Relaxed crystal structures

BaMo2P2 (I4/mmm), relaxed in r2SCAN:
{"group": "I4/mmm", "cell": {"a": 3.867, "c": 14.005}, "sites": [["Ba", "2a", 0, 0, 0], ["Mo", "4d", 0, 0.5, 0.25], ["P", "4e", 0, 0, 0.3618]]}

BaTi2P2 (I4/mmm), relaxed in r2SCAN:
{"group": "I4/mmm", "cell": {"a": 4.067, "c": 13.414}, "sites": [["Ba", "2a", 0, 0, 0], ["Ti", "4d", 0, 0.5, 0.25], ["P", "4e", 0, 0, 0.356]]}

BaCu2P2 (I4/mmm), relaxed in r2SCAN:
{"group": "I4/mmm", "cell": {"a": 3.988, "c": 12.111}, "sites": [["Ba", "2a", 0, 0, 0], ["Cu", "4d", 0, 0.5, 0.25], ["P", "4e", 0, 0, 0.3511]]}

BaNb2P2 (I4/mmm), relaxed in r2SCAN:
{"group": "I4/mmm", "cell": {"a": 4.019, "c": 13.836}, "sites": [["Ba", "2a", 0, 0, 0], ["Nb", "4d", 0, 0.5, 0.25], ["P", "4e", 0, 0, 0.3653]]}
